Relaxed surfaces of Pd5Se8 (F-43m)

Miller indices refer to the conventional cell with roughly a = 10.6 Å. A slab's termination, or an adsorbate's site, needn't be the most stable one. Unless it was free, the lattice is the bulk crystal's, which may come from another functional.

A (100) slab with H added as an adsorbate (1 H, 10 Pd and 16 Se atoms), relaxed in RPBE with the first 13 atoms held:
27
Lattice="7.5889 0 0 0 7.5889 0 0 0 22.5864" pbc="T T F"
Se 2.168 0 6.096
Se 5.421 0 6.096
Se 2.16 3.794 6.188
Se 5.429 3.794 6.188
Pd 3.794 1.888 6.331
Pd 3.794 5.701 6.331
Pd 0 0 7.311
Pd 1.952 3.794 8.741
Pd 5.637 3.794 8.741
Se 0 2.104 8.763
Se 3.794 2.08 8.84
Se 0 5.485 8.763
Se 3.794 5.509 8.84
Se 1.731 0.026 11.259
Se 5.858 0.026 11.259
Pd 0 1.864 11.336
Se 1.701 3.809 11.308
Se 5.888 3.809 11.308
Pd 0 5.777 11.345
Pd 3.794 3.648 12.709
Pd 1.888 0.058 13.849
Pd 5.701 0.058 13.849
Se 0 1.665 13.878
Se 0 5.997 13.905
Se 3.794 5.945 14.007
Se 3.794 1.645 14.191
H 3.794 5.629 15.465

A (100) slab with H added as an adsorbate (1 H, 10 Pd and 16 Se atoms), relaxed in RPBE with the first 13 atoms held:
27
Lattice="7.5889 0 0 0 7.5889 0 0 0 22.5864" pbc="T T F"
Se 2.168 0 6.096
Se 5.421 0 6.096
Se 2.16 3.794 6.188
Se 5.429 3.794 6.188
Pd 3.794 1.888 6.331
Pd 3.794 5.701 6.331
Pd 0 0 7.311
Pd 1.952 3.794 8.741
Pd 5.637 3.794 8.741
Se 0 2.104 8.763
Se 3.794 2.08 8.84
Se 0 5.485 8.763
Se 3.794 5.509 8.84
Se 1.689 0 11.271
Se 5.846 0 11.27
Pd 7.575 1.848 11.338
Se 1.689 3.794 11.325
Se 5.887 3.794 11.324
Pd 7.575 5.741 11.338
Pd 3.77 3.794 12.795
Pd 1.846 0 13.765
Pd 5.608 0 13.869
Se 7.538 1.648 13.871
Se 7.538 5.941 13.871
Se 3.699 1.649 14.056
Se 3.699 5.94 14.056
H 5.564 0 15.435

A (100) slab with CO added as an adsorbate (1 C, 1 O, 10 Pd and 16 Se atoms), relaxed in RPBE with the first 13 atoms held:
28
Lattice="7.5889 0 0 0 7.5889 0 0 0 22.5864" pbc="T T F"
Se 2.168 0 6.096
Se 5.421 0 6.096
Se 2.16 3.794 6.188
Se 5.429 3.794 6.188
Pd 3.794 1.888 6.331
Pd 3.794 5.701 6.331
Pd 0 0 7.311
Pd 1.952 3.794 8.741
Pd 5.637 3.794 8.741
Se 0 2.104 8.763
Se 3.794 2.08 8.84
Se 0 5.485 8.763
Se 3.794 5.509 8.84
Se 1.803 0.001 11.226
Se 1.756 3.795 11.294
Se 5.981 3.794 11.308
Pd 0.081 1.848 11.354
Pd 0.081 5.741 11.354
Se 5.951 0.001 11.583
Pd 3.873 3.793 12.757
Pd 2.039 7.587 13.752
Se 0.211 1.707 13.892
Se 0.21 5.879 13.892
Se 3.831 1.686 14.048
Se 3.83 5.899 14.051
Pd 5.842 7.588 14.079
C 5.749 0.008 16.046
O 5.715 0.021 17.191

A (100) slab with CO added as an adsorbate (1 C, 1 O, 10 Pd and 16 Se atoms), relaxed in RPBE with the first 13 atoms held:
28
Lattice="7.5889 0 0 0 7.5889 0 0 0 22.5864" pbc="T T F"
Se 2.168 0 6.096
Se 5.421 0 6.096
Se 2.16 3.794 6.188
Se 5.429 3.794 6.188
Pd 3.794 1.888 6.331
Pd 3.794 5.701 6.331
Pd 0 0 7.311
Pd 1.952 3.794 8.741
Pd 5.637 3.794 8.741
Se 0 2.104 8.763
Se 3.794 2.08 8.84
Se 0 5.485 8.763
Se 3.794 5.509 8.84
Se 5.66 0.09 11.084
Se 5.681 3.903 11.248
Se 1.454 0.083 11.289
Pd 7.365 5.791 11.307
Pd 7.331 1.94 11.411
Se 1.482 3.805 11.494
Se 3.088 6.364 13.129
Pd 5.05 0.26 13.613
Pd 2.949 3.96 13.695
Pd 1.17 0.184 13.849
Se 6.887 6.114 13.776
Se 6.934 1.835 13.982
Se 3.118 1.583 14.511
C 3.783 4.32 15.384
O 4.184 4.537 16.439

A (100) slab (10 Pd and 16 Se atoms), relaxed in RPBE with the first 13 atoms held:
26
Lattice="7.5889 0 0 0 7.5889 0 0 0 22.5864" pbc="T T F"
Se 2.168 0 6.096
Se 5.421 0 6.096
Se 2.16 3.794 6.188
Se 5.429 3.794 6.188
Pd 3.794 1.888 6.331
Pd 3.794 5.701 6.331
Pd 0 0 7.311
Pd 1.952 3.794 8.741
Pd 5.637 3.794 8.741
Se 0 2.104 8.763
Se 3.794 2.08 8.84
Se 0 5.485 8.763
Se 3.794 5.509 8.84
Se 1.713 0 11.249
Se 5.874 0 11.247
Pd 7.588 1.844 11.344
Se 1.692 3.794 11.323
Se 5.893 3.794 11.323
Pd 7.588 5.745 11.344
Pd 3.801 3.794 12.791
Pd 1.911 0 13.757
Pd 5.683 0 13.757
Se 0.002 1.633 13.896
Se 0.002 5.956 13.896
Se 3.797 1.628 14.005
Se 3.797 5.96 14.006
